Relaxed structures: In0.6875Ga0.3125As/Al0.625Ga0.375As0.75Sb0.25 on In0.25Ga0.75As(001)

Each layer is strained to the substrate's lattice, and an alloy is one quasirandom cell.

Bulk Al0.625Ga0.375As0.75Sb0.25, strained in its (001) plane (10 Al, 12 As, 6 Ga and 4 Sb atoms), relaxed in r2SCAN+rVV10:
32
Lattice="8.1459 0 0 0 8.1459 0 0 0 11.6018" pbc="T T T"
Al 0.093 8.144 0.633
Al 0.024 4.075 0.738
Al 3.95 0.003 0.82
Al 4.066 4.073 0.932
As 1.975 0 2.245
Sb 6.142 0.003 2.22
As 1.996 4.072 2.228
As 6.157 4.071 2.233
Al 2.016 2.063 3.637
Al 2.019 6.081 3.633
Al 6.124 2.135 3.74
Ga 6.125 6.028 3.721
As 0.03 2.07 5.08
As 4.039 2.069 5.078
As 0.029 6.075 5.075
As 4.044 6.076 5.074
Al 0.091 8.142 6.401
Al 3.974 8.143 6.443
Ga 0.014 4.078 6.505
Ga 4.057 4.076 6.545
Sb 6.134 -0.001 7.928
As 2.004 4.071 7.918
As 6.143 4.072 7.933
As 2.003 8.139 7.917
Al 1.939 2.05 9.308
Ga 1.958 6.083 9.319
Ga 6.208 2.122 9.426
Ga 6.211 6.022 9.423
As 0.045 2.072 10.874
Sb 4.044 2.079 10.866
As 0.046 6.075 10.868
Sb 4.05 6.072 10.87

A superlattice of the two layers (17 Al, 43 As, 13 Ga, 18 In and 5 Sb atoms), relaxed in r2SCAN:
96
Lattice="8.1459 0 0 0 8.1459 0 0 0 35.8471" pbc="T T T"
Ga 4.072 0.003 0.654
In 0.034 4.071 0.729
In 4.04 4.069 0.674
In 8.145 0.005 0.75
As 2.169 0.004 2.212
As 5.975 0.017 2.198
As 6.093 4.057 2.246
As 2.055 4.071 2.322
In 6.061 6.111 3.805
In 2.09 2.018 3.884
In 6.058 2.036 3.862
In 2.093 6.13 3.873
As 8.139 2.022 5.416
As 8.121 6.128 5.37
As 4.108 6.017 5.515
As 4.081 2.138 5.561
Ga 4.095 4.099 7.029
In 8.119 4.096 6.997
In 4.097 8.131 7.016
In 8.112 8.127 7.007
As 2.133 4.171 8.485
As 6.008 4.074 8.579
As 2.031 8.053 8.558
As 6.104 0.005 8.65
Ga 6.066 2.04 10.01
In 2.07 2.051 10.006
Ga 2.075 6.104 9.995
Ga 6.075 6.109 10
As 0.001 6.085 11.324
As 8.041 2.061 11.42
As 4.168 1.949 11.547
As 4.078 6.19 11.453
In 4.112 4.095 13.013
In 8.102 4.101 13
Ga 4.095 8.119 12.994
In 8.131 8.119 12.958
As 2.029 4.07 14.536
As 2.126 8.138 14.459
As 6.026 8.114 14.503
As 6.112 4.092 14.65
In 2.051 2.026 16.106
In 2.052 6.11 16.11
In 6.097 1.987 16.158
In 6.096 6.149 16.209
As 0.023 2.027 17.752
As 4.05 2.039 17.772
As 0.036 6.11 17.769
As 4.036 6.098 17.793
Al 3.958 0 19.117
Al 0.111 8.144 19.123
Al 0.001 4.066 19.151
Al 4.071 4.065 19.168
As 2.037 4.065 20.546
As 2.041 0.001 20.63
Sb 6.102 0.006 20.598
As 6.108 4.065 20.576
Al 2.045 2.074 21.987
Al 2.046 6.065 21.978
Al 6.098 2.141 22.097
Ga 6.098 6.018 22.071
As 0.032 2.073 23.401
As 0.029 6.069 23.392
As 4.041 6.069 23.446
As 4.038 2.073 23.454
Al 0.09 8.141 24.723
Ga 0.013 4.077 24.831
Al 3.972 8.141 24.804
Ga 4.056 4.076 24.909
As 1.994 4.071 26.255
As 6.151 4.072 26.271
As 1.991 8.139 26.258
Sb 6.145 8.145 26.272
Al 1.933 2.054 27.643
Ga 1.953 6.078 27.655
Ga 6.216 2.129 27.766
Ga 6.218 6.016 27.763
As 0.05 2.088 29.216
Sb 4.042 2.091 29.195
As 0.05 6.062 29.211
Sb 4.048 6.064 29.198
Al 0.095 8.145 30.539
Al 3.953 0.005 30.728
Al 0.035 4.077 30.709
Al 4.054 4.076 30.878
As 1.972 0.001 32.134
Sb 6.148 0.008 32.111
As 2.009 4.076 32.22
As 6.144 4.076 32.181
Al 2.021 2.012 33.573
Al 2.023 6.138 33.577
Ga 6.123 6.058 33.639
Al 6.12 2.113 33.655
As 0.021 2.039 34.974
As 4.05 1.953 34.988
As 0.02 6.111 34.983
As 4.055 6.191 34.996
